Relaxed point defects in Al2CS (R-3m)

Each is one defect in a periodic cell, named by the atoms that it adds and removes. Nearby atoms may have rearranged, and its site needn't be the most stable one. Unless it was free, the lattice is the bulk crystal's, which may come from another functional.

One interstitial C atom (Al36C19S18, charge +1, atomic moments summing to 0.5 μB), loosely relaxed in r2SCAN+rVV10:
73
Lattice="-10.4771 0 0 -5.2386 9.0734 0 -1.7462 -1.0082 -11.6766" pbc="T T T"
Al -6.84 5.97 -10.884
Al -10.484 0 -10.8
Al -6.997 0.008 -10.794
Al -3.521 0.132 -10.846
Al -12.233 3.033 -10.787
Al -8.735 3.033 -10.8
Al -5.242 3.033 -10.8
Al -10.597 6.018 -10.848
Al -13.975 6.051 -10.799
C -8.596 6.968 -10.694
C -8.741 1.014 -10.474
C -5.252 1.026 -10.465
C -13.972 4.035 -10.479
C -6.985 4.023 -10.477
C -15.704 7.062 -10.478
C -12.245 7.062 -10.47
C -12.237 0.998 -10.447
C -10.473 4.053 -10.448
C -9.196 7.325 -9.574
Al -8.728 1.01 -8.553
Al -13.984 4.048 -8.554
Al -12.231 1.008 -8.511
Al -5.218 1.002 -8.528
Al -10.475 4.049 -8.511
Al -7.007 4.055 -8.547
Al -15.736 7.074 -8.548
Al -12.197 7.052 -8.533
Al -8.84 7.132 -7.706
S -10.476 0.008 -7.469
S -6.971 -0.001 -7.484
S -12.236 3.038 -7.486
S -8.73 3.025 -7.473
S -5.26 3.05 -7.5
S -13.992 6.065 -7.501
S -6.929 6.027 -7.359
S -3.484 0.219 -7.191
S -10.651 5.947 -7.199
S -13.955 8.074 -4.257
S -10.484 2.02 -4.231
S -6.99 2.016 -4.239
S -3.498 2.024 -4.209
S -12.234 5.034 -4.215
S -8.741 5.039 -4.218
S -5.237 5.019 -4.248
S -10.479 8.07 -4.22
S -6.984 8.065 -4.185
Al -8.734 1.013 -3.166
Al -5.251 1.021 -3.156
Al -1.751 1.035 -3.159
Al -6.987 4.029 -3.164
Al -3.497 4.037 -3.151
Al -8.752 7.048 -3.157
Al -5.196 7.03 -3.199
Al -12.23 7.052 -3.163
Al -10.49 4.032 -3.148
C -5.207 7.04 -1.279
C -8.738 1.019 -1.239
C -5.256 1.019 -1.232
C -1.753 1.024 -1.227
C -10.479 4.035 -1.223
C -6.998 4.036 -1.238
C -3.501 4.034 -1.232
C -12.225 7.065 -1.241
C -8.749 7.057 -1.232
Al -6.962 8.049 -1.057
Al -10.462 2.024 -0.916
Al -6.994 2.022 -0.9
Al -3.525 2.029 -0.922
Al -12.227 5.043 -0.902
Al -8.732 5.027 -0.913
Al -5.246 5.014 -0.94
Al -13.948 8.084 -0.942
Al -10.503 8.086 -0.921

One interstitial C atom (Al36C19S18, charge +3, atomic moments summing to 0.5 μB), loosely relaxed in r2SCAN+rVV10:
73
Lattice="-10.4771 0 0 -5.2386 9.0734 0 -1.7462 -1.0082 -11.6766" pbc="T T T"
Al -10.326 0.085 -10.882
Al -3.626 0.082 -10.877
Al -6.979 5.878 -10.883
Al -6.982 0.033 -10.819
Al -8.705 3.012 -10.821
Al -5.262 3.01 -10.818
Al -12.225 3.193 -10.839
Al -13.879 6.001 -10.837
Al -10.621 5.969 -10.84
C -8.687 1.033 -10.464
C -5.267 1.027 -10.466
C -13.996 4.03 -10.472
C -10.447 4.016 -10.471
C -6.982 3.983 -10.466
C -12.232 7.084 -10.473
C -12.214 0.556 -10.37
C -16.067 7.262 -10.367
C -8.334 7.279 -10.371
C -6.96 8.05 -10.168
Al -8.718 1.016 -8.519
Al -5.242 1.013 -8.522
Al -13.996 4.023 -8.53
Al -10.444 4.017 -8.527
Al -6.982 4.021 -8.521
Al -12.224 7.091 -8.531
Al -12.217 0.91 -8.413
Al -15.792 7.105 -8.4
Al -8.641 7.105 -8.414
S -6.981 0.006 -7.459
S -12.222 3.01 -7.542
S -8.726 3.026 -7.453
S -5.238 3.023 -7.461
S -13.976 6.058 -7.525
S -10.46 6.062 -7.543
S -10.432 0.028 -7.362
S -3.528 0.024 -7.373
S -6.983 5.999 -7.366
S -6.985 2.017 -4.263
S -3.487 2.018 -4.259
S -5.236 5.042 -4.26
S -10.478 2.025 -4.203
S -12.205 5.053 -4.188
S -8.752 5.053 -4.174
S -10.479 8.046 -4.18
S -13.969 8.066 -4.206
S -6.99 8.064 -4.202
Al -8.714 1.023 -3.184
Al -5.237 1.021 -3.199
Al -1.762 1.02 -3.178
Al -6.977 4.03 -3.201
Al -3.497 4.03 -3.198
Al -5.241 7.038 -3.182
Al -10.483 4.022 -3.127
Al -12.239 7.067 -3.134
Al -8.722 7.07 -3.127
C -5.239 1.027 -1.262
C -6.976 4.03 -1.264
C -3.504 4.03 -1.261
C -8.712 1.027 -1.24
C -1.766 1.024 -1.236
C -10.483 4.015 -1.173
C -5.242 7.035 -1.239
C -12.253 7.078 -1.182
C -8.715 7.077 -1.173
Al -6.942 2.042 -0.979
Al -3.527 2.039 -0.974
Al -5.237 4.993 -0.979
Al -14.005 8.088 -0.966
Al -10.476 1.978 -0.945
Al -12.268 5.025 -0.94
Al -8.686 5.018 -0.948
Al -10.483 8.117 -0.942
Al -6.948 8.087 -0.943

One interstitial C atom (Al36C19S18, charge -1, atomic moments summing to 0.6 μB), loosely relaxed in r2SCAN+rVV10:
73
Lattice="-10.4771 0 0 -5.2386 9.0734 0 -1.7462 -1.0082 -11.6766" pbc="T T T"
Al -10.482 0.001 -10.788
Al -6.989 -0.01 -10.783
Al -3.488 -0.005 -10.798
Al -12.219 3.029 -10.799
Al -8.742 3.025 -10.781
Al -5.243 3.024 -10.776
Al -13.965 6.056 -10.794
Al -10.467 6.052 -10.798
Al -6.989 6.062 -10.794
C -12.221 1.008 -10.469
C -8.731 1 -10.458
C -5.235 1.001 -10.461
C -13.967 4.031 -10.461
C -10.477 4.018 -10.515
C -6.984 4.037 -10.462
C -15.711 7.057 -10.472
C -12.226 7.055 -10.508
C -8.706 7.069 -10.524
Al -10.528 4.174 -8.59
Al -12.126 6.977 -8.585
Al -8.868 7.015 -8.596
Al -12.238 1.017 -8.547
Al -8.733 1.011 -8.538
Al -5.245 0.994 -8.539
Al -13.968 4.04 -8.538
Al -7.006 4.049 -8.542
Al -15.719 7.055 -8.55
C -10.495 6.063 -8.06
S -10.488 0.005 -7.478
S -6.988 -0.037 -7.496
S -3.505 -0.018 -7.499
S -12.219 3.044 -7.485
S -5.255 3.027 -7.481
S -8.775 3.052 -7.517
S -13.954 6.061 -7.491
S -7.02 6.075 -7.521
S -10.187 5.994 -6.364
S -10.478 2.016 -4.225
S -6.982 2.013 -4.214
S -3.501 2.019 -4.21
S -12.259 5.025 -4.164
S -5.237 5.03 -4.214
S -13.973 8.067 -4.223
S -10.489 8.091 -4.162
S -6.986 8.064 -4.236
S -8.687 5.003 -4.118
Al -8.733 1.011 -3.14
Al -5.244 1.023 -3.117
Al -1.751 1.008 -3.15
Al -10.489 4.023 -3.132
Al -6.95 4.009 -3.102
Al -3.51 4.026 -3.106
Al -12.239 7.055 -3.129
Al -8.723 7.062 -3.143
Al -5.242 7.053 -3.15
C -8.737 1.014 -1.223
C -5.244 1.021 -1.21
C -1.753 1.022 -1.236
C -10.494 4.033 -1.222
C -6.975 4.027 -1.201
C -3.506 4.032 -1.196
C -12.236 7.057 -1.219
C -8.732 7.065 -1.237
C -5.236 7.056 -1.237
Al -10.482 2.019 -0.889
Al -6.983 2.016 -0.871
Al -3.496 2.016 -0.875
Al -12.232 5.039 -0.883
Al -8.73 5.04 -0.901
Al -5.24 5.043 -0.87
Al -13.972 8.064 -0.889
Al -10.476 8.064 -0.895
Al -6.981 8.069 -0.898

One interstitial C atom (Al36C19S18, charge -3, atomic moments summing to 0.4 μB), relaxed in r2SCAN+rVV10:
73
Lattice="-10.4771 0 0 -5.2386 9.0734 0 -1.7462 -1.0082 -11.6766" pbc="T T T"
Al -6.967 -0.024 -10.826
Al -3.475 -0.023 -10.756
Al -8.718 3.011 -10.82
Al -5.222 3.013 -10.799
Al -13.925 6.028 -10.767
Al -10.416 6.048 -10.767
Al -10.467 -0.015 -10.745
Al -12.183 2.967 -10.731
Al -6.963 6.048 -10.75
C -8.7 0.997 -10.491
C -5.233 0.992 -10.479
C -6.972 4.002 -10.488
C -12.179 7.037 -10.453
C -13.933 3.996 -10.431
C -10.443 4.017 -10.445
C -15.663 7.032 -10.423
C -12.21 0.956 -10.329
C -8.691 7.056 -10.334
Al -8.672 0.996 -8.587
Al -5.314 1.05 -8.582
Al -6.975 4.004 -8.596
Al -13.91 3.944 -8.505
Al -10.425 4.035 -8.524
Al -15.621 7.012 -8.501
Al -12.146 7.039 -8.536
Al -8.538 7.073 -8.36
Al -12.231 0.789 -8.331
S -10.251 -0.046 -7.47
S -6.985 -0.016 -7.495
S -12.116 2.982 -7.462
S -8.685 3.004 -7.482
S -5.281 3.085 -7.501
S -6.817 5.882 -7.467
S -13.857 5.983 -7.46
S -10.409 6.057 -7.435
C -2.698 -0.585 -7.148
S -3.846 0.767 -7.023
S -7.304 8.18 -5.388
S -6.992 1.997 -4.152
S -12.213 5.034 -4.163
S -10.543 8.035 -4.199
S -10.545 1.948 -4.122
S -3.503 2.11 -4.142
S -8.741 5.089 -4.133
S -5.261 5.109 -4.146
S -14.058 8.033 -4.119
Al -1.902 0.644 -3.198
Al -8.44 7.37 -3.24
Al -8.764 0.989 -3.109
Al -5.164 0.953 -3.144
Al -10.464 3.998 -3.104
Al -7 4.053 -3.141
Al -3.507 4.077 -3.099
Al -12.243 7.054 -3.103
Al -5.524 7.187 -3.082
C -8.727 0.991 -1.18
C -5.227 0.988 -1.218
C -1.729 0.999 -1.188
C -10.457 4 -1.173
C -6.975 4.026 -1.219
C -3.472 4.04 -1.188
C -12.199 7.034 -1.182
C -8.691 7.051 -1.214
C -5.207 7.053 -1.138
Al -10.487 1.974 -0.874
Al -6.972 1.999 -0.903
Al -3.455 1.996 -0.918
Al -12.185 5.014 -0.853
Al -8.719 5.059 -0.902
Al -5.222 5.054 -0.885
Al -13.951 8.035 -0.856
Al -10.42 8.028 -0.904
Al -6.957 8.065 -0.891

One interstitial C atom (Al36C19S18, charge -5, atomic moments summing to 0.3 μB), loosely relaxed in r2SCAN+rVV10:
73
Lattice="-10.4771 0 0 -5.2386 9.0734 0 -1.7462 -1.0082 -11.6766" pbc="T T T"
Al -10.46 -0.011 -10.756
Al -6.952 -0.018 -10.831
Al -8.717 2.995 -10.837
Al -5.236 3.009 -10.781
Al -13.927 6.033 -10.765
Al -10.414 6.025 -10.784
Al -6.971 6.034 -10.759
Al -3.499 -0.054 -10.722
Al -12.188 2.958 -10.735
C -8.693 0.989 -10.503
C -5.245 1.016 -10.495
C -10.446 3.993 -10.451
C -6.982 3.996 -10.494
C -13.934 4.001 -10.434
C -15.664 7.032 -10.43
C -12.179 7.031 -10.44
C -8.689 7.001 -10.401
C -12.211 0.949 -10.332
Al -5.151 0.833 -8.588
Al -8.646 0.993 -8.602
Al -6.981 4.018 -8.603
Al -13.93 3.95 -8.508
Al -10.424 4.026 -8.537
Al -15.645 7.011 -8.511
Al -12.125 7.055 -8.524
Al -8.667 7.273 -8.418
Al -12.274 0.774 -8.332
S -5.289 3.057 -7.568
S -10.252 -0.039 -7.502
S -6.972 -0.009 -7.493
S -12.126 2.981 -7.483
S -8.687 2.998 -7.489
S -6.897 5.941 -7.545
S -13.876 5.99 -7.471
S -10.412 6.033 -7.449
C -2.705 -0.536 -7.065
S -3.84 0.828 -6.858
S -7.252 8.183 -5.349
S -10.637 7.98 -4.327
S -3.48 2.241 -4.198
S -10.544 1.95 -4.095
S -6.928 1.968 -4.076
S -12.217 5.052 -4.136
S -8.744 5.096 -4.092
S -5.288 5.159 -4.12
S -14.08 8.047 -4.099
Al -2.022 0.618 -3.172
Al -7 4.022 -3.15
Al -8.521 7.495 -3.212
Al -4.779 0.734 -3.11
Al -8.738 1.016 -3.115
Al -10.467 3.992 -3.101
Al -3.526 4.117 -3.085
Al -12.248 7.08 -3.106
Al -5.569 7.247 -3.071
C -8.725 0.991 -1.178
C -5.207 0.974 -1.213
C -1.725 0.996 -1.173
C -10.466 3.993 -1.166
C -6.972 4.019 -1.222
C -3.472 4.053 -1.18
C -12.195 7.042 -1.181
C -8.708 7.025 -1.2
C -5.193 7.045 -1.142
Al -6.944 1.979 -0.953
Al -10.497 1.957 -0.872
Al -3.441 2.002 -0.895
Al -12.191 5.019 -0.85
Al -8.721 5.045 -0.916
Al -5.223 5.057 -0.888
Al -13.956 8.035 -0.862
Al -10.414 8.024 -0.88
Al -6.959 8.053 -0.884

S in place of one Al atom (Al35C18S19, charge +1), loosely relaxed in r2SCAN+rVV10:
72
Lattice="-10.4771 0 0 -5.2386 9.0734 0 -1.7462 -1.0082 -11.6766" pbc="T T T"
Al -10.467 0.006 -10.781
Al -6.994 0.008 -10.786
Al -3.492 0.137 -10.84
Al -12.226 3.031 -10.783
Al -8.728 3.025 -10.772
Al -5.231 3.033 -10.783
Al -13.968 6.042 -10.786
Al -10.59 5.991 -10.827
Al -6.873 5.993 -10.817
C -12.212 1.007 -10.461
C -8.728 1.012 -10.454
C -5.244 1.007 -10.464
C -13.963 4.03 -10.451
C -15.702 7.064 -10.451
C -12.226 7.066 -10.458
C -10.471 4.031 -10.449
C -6.979 4.028 -10.445
C -8.732 7.086 -10.417
S -8.722 7.027 -8.791
Al -12.215 0.993 -8.529
Al -8.732 1.017 -8.526
Al -5.246 0.999 -8.533
Al -13.962 4.025 -8.519
Al -10.484 4.037 -8.51
Al -6.948 4.033 -8.504
Al -15.69 7.036 -8.511
Al -12.238 7.054 -8.522
S -10.471 -0.006 -7.465
S -6.991 0.003 -7.466
S -3.506 0.005 -7.468
S -12.223 2.996 -7.459
S -8.723 3.038 -7.465
S -5.213 2.988 -7.45
S -13.951 6.034 -7.446
S -10.598 6.016 -7.401
S -6.802 5.963 -7.365
S -10.475 2.023 -4.211
S -6.986 2.023 -4.227
S -3.493 2.021 -4.21
S -12.221 5.044 -4.217
S -8.73 5.048 -4.207
S -5.236 5.048 -4.201
S -13.973 8.067 -4.206
S -10.477 8.068 -4.207
S -6.984 8.069 -4.167
Al -8.724 1.016 -3.146
Al -5.25 1.018 -3.148
Al -1.745 1.035 -3.146
Al -10.479 4.041 -3.143
Al -6.986 4.032 -3.143
Al -3.489 4.042 -3.143
Al -12.226 7.056 -3.143
Al -8.747 7.053 -3.139
Al -5.226 7.054 -3.132
C -8.727 1.019 -1.222
C -5.252 1.02 -1.224
C -1.75 1.022 -1.21
C -10.478 4.041 -1.218
C -6.988 4.037 -1.217
C -3.497 4.042 -1.217
C -12.227 7.062 -1.219
C -8.733 7.069 -1.199
C -5.248 7.07 -1.192
Al -6.989 8.08 -1.004
Al -10.446 2.029 -0.903
Al -6.987 2.025 -0.885
Al -3.524 2.028 -0.904
Al -12.221 5.043 -0.888
Al -8.722 5.019 -0.896
Al -5.247 5.019 -0.892
Al -13.948 8.09 -0.894
Al -10.5 8.091 -0.899

S in place of one Al atom (Al35C18S19, charge +2, atomic moments summing to 0.5 μB), loosely relaxed in r2SCAN+rVV10:
72
Lattice="-10.4771 0 0 -5.2386 9.0734 0 -1.7462 -1.0082 -11.6766" pbc="T T T"
S -10.292 5.938 -10.898
Al -10.485 0.004 -10.792
Al -3.533 0.032 -10.815
Al -7.006 0.084 -10.786
Al -12.274 3.042 -10.816
Al -8.645 3.023 -10.823
Al -5.215 3.01 -10.799
Al -14.055 6.025 -10.787
Al -6.941 5.974 -10.823
C -12.229 1.01 -10.466
C -8.767 1.045 -10.453
C -5.241 1.004 -10.459
C -13.969 4.034 -10.46
C -6.94 4.005 -10.469
C -10.362 4.154 -10.493
C -8.772 6.898 -10.494
C -15.767 7.067 -10.456
C -12.449 7.184 -10.433
Al -12.218 1.006 -8.537
Al -8.75 1.023 -8.52
Al -5.25 1.01 -8.529
Al -13.977 4.044 -8.531
Al -6.963 4.021 -8.537
Al -10.462 4.064 -8.501
Al -8.746 7.031 -8.503
Al -15.736 7.067 -8.525
Al -12.298 7.102 -8.513
S -10.489 0.007 -7.455
S -3.492 -0.014 -7.498
S -12.21 3.034 -7.502
S -5.229 3.021 -7.46
S -8.733 3.05 -7.469
S -7.004 6.041 -7.47
S -10.526 6.082 -7.502
S -7 0.034 -7.442
S -14.005 6.048 -7.447
S -10.478 2.016 -4.225
S -6.98 2.002 -4.24
S -3.487 2.002 -4.23
S -12.211 5.041 -4.23
S -5.223 5.028 -4.247
S -13.956 8.065 -4.241
S -8.722 5.071 -4.1
S -10.427 8.036 -4.113
S -7.008 8.04 -4.103
Al -8.729 1.005 -3.16
Al -6.938 4.005 -3.165
Al -3.477 4.022 -3.172
Al -5.193 7.028 -3.167
Al -5.239 1.023 -3.14
Al -1.745 1.035 -3.146
Al -10.503 4.017 -3.145
Al -12.237 7.049 -3.141
Al -8.724 7.053 -3.004
C -8.739 1.013 -1.231
C -5.25 1.029 -1.217
C -1.747 1.011 -1.213
C -10.48 4.031 -1.212
C -6.955 4.021 -1.237
C -3.476 4.022 -1.242
C -5.214 7.037 -1.239
C -12.248 7.057 -1.219
Al -8.708 4.924 -0.976
C -8.712 7.045 -1.018
Al -6.873 8.1 -0.971
Al -10.468 2.01 -0.896
Al -7 2.009 -0.904
Al -3.506 2.018 -0.908
Al -5.2 5.018 -0.928
Al -12.234 5.051 -0.909
Al -13.972 8.08 -0.905
Al -10.574 8.119 -0.821

C in place of one S atom (Al36C19S17, charge -2), loosely relaxed in r2SCAN+rVV10:
72
Lattice="-10.4771 0 0 -5.2386 9.0734 0 -1.7462 -1.0082 -11.6766" pbc="T T T"
Al -10.477 0.003 -10.783
Al -6.999 -0.018 -10.778
Al -3.478 -0.019 -10.779
Al -12.197 3.026 -10.777
Al -8.753 3.025 -10.779
Al -5.236 3.026 -10.771
Al -13.959 6.073 -10.777
Al -6.992 6.071 -10.779
C -12.22 1.008 -10.46
C -8.727 1.007 -10.46
C -5.235 1 -10.457
C -13.96 4.035 -10.454
C -10.471 3.974 -10.472
C -6.983 4.032 -10.454
C -15.711 7.057 -10.458
C -12.269 7.084 -10.47
C -8.675 7.082 -10.474
Al -10.477 6.052 -10.372
Al -12.231 1.019 -8.54
Al -8.716 1.018 -8.538
Al -5.238 0.983 -8.533
Al -13.943 4.05 -8.53
Al -7.002 4.043 -8.529
Al -10.472 4.2 -8.505
Al -15.711 7.047 -8.535
Al -12.08 6.975 -8.503
Al -8.871 6.972 -8.507
C -10.478 6.052 -8.228
S -10.475 0.006 -7.484
S -6.987 -0.009 -7.472
S -3.487 -0.009 -7.484
S -12.209 3.031 -7.476
S -8.741 3.03 -7.469
S -5.233 3.025 -7.488
S -13.96 6.06 -7.464
S -6.991 6.058 -7.472
S -10.48 2.017 -4.199
S -6.985 2.017 -4.197
S -3.492 2.019 -4.214
S -12.225 5.041 -4.217
S -8.734 5.025 -4.245
S -5.232 5.038 -4.21
S -13.972 8.067 -4.198
S -10.493 8.071 -4.25
S -6.968 8.076 -4.245
Al -8.733 7.06 -3.18
Al -8.734 1.011 -3.125
Al -5.234 0.996 -3.128
Al -1.754 0.998 -3.125
Al -10.473 4.046 -3.126
Al -6.993 4.046 -3.127
Al -3.489 4.033 -3.12
Al -12.212 7.059 -3.128
Al -5.252 7.059 -3.126
C -8.736 7.064 -1.282
C -8.735 1.015 -1.213
C -5.238 1.013 -1.22
C -1.755 1.012 -1.218
C -10.483 4.044 -1.217
C -6.985 4.044 -1.218
C -3.495 4.037 -1.206
C -12.225 7.059 -1.219
C -5.244 7.056 -1.219
Al -10.487 2.024 -0.876
Al -6.976 2.024 -0.877
Al -3.492 2.012 -0.872
Al -12.218 5.046 -0.87
Al -5.241 5.045 -0.871
Al -13.97 8.058 -0.877
Al -8.729 5.106 -0.826
Al -10.426 8.037 -0.829
Al -7.036 8.034 -0.829

C in place of one Al atom (Al35C19S18, charge +1), loosely relaxed in r2SCAN+rVV10:
72
Lattice="-10.4771 0 0 -5.2386 9.0734 0 -1.7462 -1.0082 -11.6766" pbc="T T T"
Al -10.46 -0.001 -10.776
Al -6.993 0.008 -10.801
Al -3.483 0.098 -10.808
Al -12.223 3.028 -10.79
Al -8.719 3.016 -10.777
Al -5.235 3.043 -10.776
Al -13.983 6.041 -10.776
Al -10.556 5.996 -10.809
Al -6.948 6.03 -10.712
C -12.201 1.013 -10.476
C -5.247 1.021 -10.474
C -10.469 4.014 -10.476
C -12.24 7.06 -10.475
C -8.722 1.006 -10.444
C -13.961 4.029 -10.449
C -6.99 4.037 -10.418
C -15.723 7.064 -10.416
C -8.875 7.142 -10.213
C -9.115 7.281 -8.87
Al -12.164 0.947 -8.57
Al -5.259 0.983 -8.563
Al -10.394 4.015 -8.57
Al -12.21 7.092 -8.564
Al -8.728 1.01 -8.516
Al -13.927 4.012 -8.525
Al -6.921 4.061 -8.466
Al -15.708 6.992 -8.464
S -3.507 -0.369 -7.756
S -10.167 6.252 -7.759
S -12.164 2.992 -7.479
S -10.46 -0.021 -7.438
S -6.974 -0.004 -7.445
S -5.146 2.933 -7.445
S -8.701 3.026 -7.44
S -13.84 6.021 -7.446
S -6.846 5.97 -7.386
S -10.481 2.017 -4.198
S -6.991 2.021 -4.218
S -3.492 2.023 -4.205
S -12.224 5.047 -4.216
S -8.736 5.045 -4.204
S -5.238 5.062 -4.185
S -13.993 8.061 -4.185
S -10.489 8.063 -4.205
S -6.994 8.071 -4.149
Al -8.728 1.011 -3.132
Al -5.25 1.016 -3.144
Al -1.751 1.037 -3.128
Al -10.484 4.04 -3.139
Al -6.982 4.034 -3.136
Al -3.497 4.049 -3.132
Al -8.761 7.047 -3.133
Al -12.241 7.057 -3.13
Al -5.245 7.058 -3.091
C -8.729 1.011 -1.209
C -5.251 1.019 -1.222
C -1.756 1.016 -1.191
C -10.484 4.04 -1.217
C -6.983 4.035 -1.211
C -3.504 4.054 -1.208
C -12.247 7.062 -1.207
C -8.741 7.066 -1.194
C -5.285 7.087 -1.138
Al -7.018 8.086 -1.015
Al -10.45 2.024 -0.895
Al -6.988 2.021 -0.887
Al -3.52 2.036 -0.892
Al -12.225 5.044 -0.882
Al -8.722 5.016 -0.896
Al -5.25 5.043 -0.859
Al -13.977 8.079 -0.857
Al -10.508 8.082 -0.892

Al in place of one S atom (Al37C18S17, charge +1), relaxed in r2SCAN+rVV10:
72
Lattice="-10.4771 0 0 -5.2386 9.0734 0 -1.7462 -1.0082 -11.6766" pbc="T T T"
Al -10.482 0.004 -10.782
Al -6.99 0.007 -10.799
Al -3.495 0.006 -10.797
Al -12.228 3.026 -10.787
Al -8.73 3.027 -10.797
Al -5.244 3.027 -10.789
Al -13.977 6.054 -10.791
Al -10.48 6.057 -10.822
Al -6.987 6.055 -10.797
C -12.225 1.008 -10.451
C -8.73 1.009 -10.455
C -5.24 1.008 -10.472
C -13.972 4.033 -10.467
C -10.474 4.027 -10.524
C -6.985 4.036 -10.469
C -15.718 7.058 -10.45
C -12.233 7.064 -10.529
C -8.722 7.065 -10.527
Al -5.239 1.011 -8.551
Al -10.476 4.208 -8.628
Al -12.077 6.985 -8.634
Al -8.882 6.981 -8.632
Al -12.22 1.007 -8.529
Al -8.741 1.005 -8.532
Al -13.97 4.038 -8.547
Al -6.986 4.042 -8.549
Al -15.718 7.073 -8.528
S -6.949 -0.063 -7.486
S -3.529 -0.064 -7.495
S -5.241 3.031 -7.468
S -12.178 3.096 -7.498
S -8.777 3.099 -7.491
S -13.885 6.06 -7.485
S -7.071 6.06 -7.482
S -10.48 0.007 -7.437
Al -10.457 5.988 -5.923
S -3.495 2.017 -4.253
S -10.476 2.02 -4.234
S -6.994 2.015 -4.245
S -12.226 5.038 -4.186
S -8.736 5.035 -4.182
S -5.24 5.042 -4.247
S -13.971 8.07 -4.235
S -10.485 8.056 -4.202
S -6.983 8.069 -4.241
Al -1.75 1.016 -3.153
Al -5.238 7.057 -3.151
Al -8.735 1.01 -3.139
Al -5.244 1.06 -3.148
Al -10.488 3.987 -3.101
Al -6.937 4.005 -3.139
Al -3.542 4.006 -3.137
Al -12.267 7.076 -3.11
Al -8.698 7.084 -3.126
C -8.74 1.016 -1.219
C -5.249 1.023 -1.238
C -1.752 1.022 -1.237
C -10.49 4.033 -1.21
C -6.984 4.034 -1.231
C -3.503 4.037 -1.229
C -12.24 7.063 -1.216
C -8.737 7.067 -1.236
C -5.24 7.063 -1.235
Al -10.482 2.013 -0.882
Al -6.994 2.018 -0.888
Al -3.492 2.018 -0.891
Al -12.232 5.041 -0.884
Al -8.732 5.042 -0.913
Al -5.24 5.05 -0.889
Al -13.98 8.073 -0.884
Al -10.485 8.073 -0.913
Al -6.98 8.075 -0.915

Al in place of one S atom (Al37C18S17, charge +3), relaxed in r2SCAN+rVV10:
72
Lattice="-10.4771 0 0 -5.2386 9.0734 0 -1.7462 -1.0082 -11.6766" pbc="T T T"
Al -10.479 0.003 -10.785
Al -6.981 0.02 -10.807
Al -3.502 0.022 -10.807
Al -12.246 3.019 -10.793
Al -8.715 3.024 -10.81
Al -5.243 3.027 -10.805
Al -13.987 6.039 -10.79
Al -6.975 6.037 -10.808
Al -10.478 6.054 -10.777
C -8.723 1.012 -10.465
C -5.242 1.012 -10.486
C -13.974 4.029 -10.472
C -10.475 4.033 -10.456
C -6.983 4.027 -10.486
C -12.22 7.058 -10.454
C -8.734 7.055 -10.454
C -12.225 1.008 -10.446
C -15.715 7.053 -10.445
Al -5.237 1.023 -8.565
Al -10.476 3.876 -8.575
Al -13.979 4.029 -8.552
Al -6.978 4.031 -8.564
Al -12.348 7.136 -8.565
Al -8.581 7.147 -8.577
Al -12.212 1.006 -8.524
Al -8.738 1.006 -8.538
Al -15.714 7.075 -8.522
S -5.243 3.028 -7.471
S -10.471 0.009 -7.436
S -6.961 0.002 -7.428
S -3.513 -0.002 -7.435
S -12.224 3.052 -7.433
S -8.729 3.055 -7.428
S -13.948 6.036 -7.419
S -7.006 6.035 -7.421
Al -10.508 6.053 -5.908
S -7.005 2.01 -4.272
S -3.485 2.008 -4.278
S -12.169 5.078 -4.291
S -8.796 5.076 -4.282
S -5.248 5.058 -4.272
S -10.483 7.996 -4.295
S -10.481 2.018 -4.239
S -13.971 8.065 -4.237
S -6.991 8.066 -4.234
Al -1.746 1.01 -3.15
Al -5.245 1.075 -3.188
Al -6.937 4.001 -3.181
Al -3.555 4.001 -3.192
Al -8.742 1.006 -3.146
Al -10.484 3.983 -3.118
Al -12.27 7.085 -3.119
Al -8.698 7.085 -3.12
Al -5.241 7.066 -3.15
C -5.248 1.003 -1.267
C -7.003 4.043 -1.261
C -3.492 4.044 -1.274
C -8.74 1.012 -1.223
C -1.749 1.011 -1.227
C -10.481 4.037 -1.217
C -12.227 7.067 -1.218
C -8.739 7.064 -1.214
C -5.246 7.07 -1.226
Al -10.475 2.007 -0.89
Al -7.003 2.009 -0.911
Al -3.487 2.017 -0.919
Al -12.227 5.044 -0.895
Al -8.738 5.048 -0.902
Al -5.239 5.054 -0.921
Al -13.979 8.078 -0.888
Al -10.478 8.065 -0.907
Al -6.983 8.071 -0.911

Al in place of one S atom (Al37C18S17, charge -1), relaxed in r2SCAN+rVV10:
72
Lattice="-10.4771 0 0 -5.2386 9.0734 0 -1.7462 -1.0082 -11.6766" pbc="T T T"
Al -10.474 -0.003 -10.786
Al -6.982 -0.015 -10.769
Al -3.492 0.007 -10.795
Al -12.226 3.019 -10.794
Al -8.753 3.022 -10.758
Al -5.25 3.035 -10.767
Al -10.462 6.034 -10.79
Al -13.951 6.058 -10.765
Al -6.999 6.071 -10.756
C -12.215 1 -10.485
C -8.726 0.995 -10.457
C -5.236 1.013 -10.454
C -13.969 4.03 -10.456
C -10.487 4.007 -10.497
C -6.996 4.04 -10.461
C -15.707 7.054 -10.453
C -12.213 7.052 -10.515
C -8.723 7.076 -10.49
Al -12.217 1.007 -8.567
Al -11.863 6.895 -8.613
Al -8.721 0.993 -8.532
Al -5.242 1.027 -8.522
Al -13.971 4.034 -8.525
Al -7.044 4.065 -8.542
Al -10.667 4.202 -8.548
Al -15.701 7.054 -8.526
Al -9.013 7.166 -8.549
S -6.961 -0.059 -7.509
S -10.477 -0.003 -7.469
S -3.467 0.1 -7.479
S -12.281 2.959 -7.482
S -8.808 3.06 -7.538
S -5.293 3.072 -7.477
S -13.868 6.071 -7.511
S -7.091 6.098 -7.532
Al -10.317 5.94 -6.588
S -10.475 2.014 -4.227
S -6.985 2.016 -4.221
S -3.499 2.026 -4.22
S -12.237 5.038 -4.201
S -8.718 5.025 -4.192
S -5.243 5.042 -4.218
S -13.971 8.064 -4.221
S -10.481 8.076 -4.197
S -6.982 8.069 -4.232
Al -8.728 1.006 -3.136
Al -5.241 1.025 -3.125
Al -1.753 1.015 -3.146
Al -10.487 4.022 -3.134
Al -6.967 4.019 -3.116
Al -3.513 4.033 -3.118
Al -12.234 7.063 -3.125
Al -8.72 7.062 -3.14
Al -5.242 7.059 -3.132
C -8.73 1.007 -1.221
C -5.24 1.02 -1.215
C -1.756 1.024 -1.233
C -10.495 4.032 -1.228
C -6.984 4.029 -1.209
C -3.508 4.043 -1.206
C -12.229 7.058 -1.218
C -8.726 7.054 -1.237
C -5.243 7.066 -1.218
Al -10.476 2.012 -0.89
Al -6.978 2.016 -0.869
Al -3.498 2.025 -0.872
Al -12.233 5.044 -0.874
Al -8.735 5.033 -0.889
Al -5.251 5.051 -0.862
Al -13.969 8.057 -0.872
Al -10.468 8.064 -0.888
Al -6.987 8.075 -0.884
